Relaxed structures: Sc4As2Se3

A uniaxial stress strained Sc4As2Se3 along [010]. Positive strain is tensile. Indices refer to the conventional cell of the ordered crystal (C2/m). The atoms and the rest of the lattice relaxed, so that the only stress is the imposed one.

Sc4As2Se3 (C2/m), relaxed in PBEsol (GPAW):
{"group": "C2/m", "cell": {"a": 12.627, "b": 3.836, "c": 9.47, "beta": 120.06}, "sites": [["As", "4i", 0.0986, 0.5, 0.3975], ["Sc", "4i", 0.0938, 0.5, 0.8835], ["Sc", "4i", 0.2028, 0, 0.3148], ["Se", "2a", 0, 0, 0], ["Se", "4i", 0.2034, 0, 0.8063]]}

Sc4As2Se3 (C2/m), relaxed in SG4 (VASP):
{"group": "C2/m", "cell": {"a": 12.609, "b": 3.829, "c": 9.451, "beta": 120.07}, "sites": [["As", "4i", 0.097, 0.5, 0.3989], ["Sc", "4i", 0.0947, 0.5, 0.8848], ["Sc", "4i", 0.2018, 0, 0.3147], ["Se", "2a", 0, 0, 0], ["Se", "4i", 0.203, 0, 0.8045]]}

Sc4As2Se3 (C2/m), +1.5% uniaxial strain along [010], relaxed in HSE06 (VASP):
{"group": "C2/m", "cell": {"a": 12.786, "b": 3.952, "c": 9.645, "beta": 120.39}, "sites": [["As", "4i", 0.1024, 0.5, 0.392], ["Sc", "4i", 0.092, 0.5, 0.8808], ["Sc", "4i", 0.2055, 0, 0.3183], ["Se", "2a", 0, 0, 0], ["Se", "4i", 0.2047, 0, 0.8126]]}

Sc4As2Se3 (C2/m), +1.5% uniaxial strain along [010], relaxed in PBEsol (GPAW):
{"group": "C2/m", "cell": {"a": 12.566, "b": 3.893, "c": 9.43, "beta": 119.84}, "sites": [["As", "4i", 0.0992, 0.5, 0.3969], ["Sc", "4i", 0.0941, 0.5, 0.8835], ["Sc", "4i", 0.2024, 0, 0.315], ["Se", "2a", 0, 0, 0], ["Se", "4i", 0.2032, 0, 0.8065]]}

Sc4As2Se3 (C2/m), +1.5% uniaxial strain along [010], relaxed in r2SCAN (VASP):
{"group": "C2/m", "cell": {"a": 12.813, "b": 3.96, "c": 9.646, "beta": 120.28}, "sites": [["As", "4i", 0.103, 0.5, 0.3922], ["Sc", "4i", 0.092, 0.5, 0.8806], ["Sc", "4i", 0.2059, 0, 0.3175], ["Se", "2a", 0, 0, 0], ["Se", "4i", 0.204, 0, 0.8114]]}

Sc4As2Se3 (C2/m), +1.5% uniaxial strain along [010], relaxed in SG4 (VASP):
{"group": "C2/m", "cell": {"a": 12.543, "b": 3.886, "c": 9.409, "beta": 119.85}, "sites": [["As", "4i", 0.0975, 0.5, 0.3983], ["Sc", "4i", 0.0951, 0.5, 0.8851], ["Sc", "4i", 0.2014, 0, 0.3147], ["Se", "2a", 0, 0, 0], ["Se", "4i", 0.2026, 0, 0.8044]]}

Sc4As2Se3 (C2/m), +3% uniaxial strain along [010], relaxed in HSE06 (VASP):
{"group": "C2/m", "cell": {"a": 12.739, "b": 4.011, "c": 9.609, "beta": 120.31}, "sites": [["As", "4i", 0.1028, 0.5, 0.3917], ["Sc", "4i", 0.0927, 0.5, 0.8814], ["Sc", "4i", 0.2048, 0, 0.3181], ["Se", "2a", 0, 0, 0], ["Se", "4i", 0.2043, 0, 0.8122]]}

Sc4As2Se3 (C2/m), +3% uniaxial strain along [010], relaxed in PBEsol (GPAW):
{"group": "C2/m", "cell": {"a": 12.505, "b": 3.951, "c": 9.391, "beta": 119.65}, "sites": [["As", "4i", 0.0997, 0.5, 0.3964], ["Sc", "4i", 0.0946, 0.5, 0.8839], ["Sc", "4i", 0.202, 0, 0.315], ["Se", "2a", 0, 0, 0], ["Se", "4i", 0.203, 0, 0.8064]]}

Sc4As2Se3 (C2/m), +3% uniaxial strain along [010], relaxed in r2SCAN (VASP):
{"group": "C2/m", "cell": {"a": 12.764, "b": 4.019, "c": 9.61, "beta": 120.2}, "sites": [["As", "4i", 0.1035, 0.5, 0.3918], ["Sc", "4i", 0.0927, 0.5, 0.8812], ["Sc", "4i", 0.2052, 0, 0.3173], ["Se", "2a", 0, 0, 0], ["Se", "4i", 0.2035, 0, 0.8111]]}

Sc4As2Se3 (C2/m), +3% uniaxial strain along [010], relaxed in SG4 (VASP):
{"group": "C2/m", "cell": {"a": 12.483, "b": 3.944, "c": 9.368, "beta": 119.62}, "sites": [["As", "4i", 0.0981, 0.5, 0.3978], ["Sc", "4i", 0.0955, 0.5, 0.8851], ["Sc", "4i", 0.2009, 0, 0.3148], ["Se", "2a", 0, 0, 0], ["Se", "4i", 0.2025, 0, 0.8045]]}
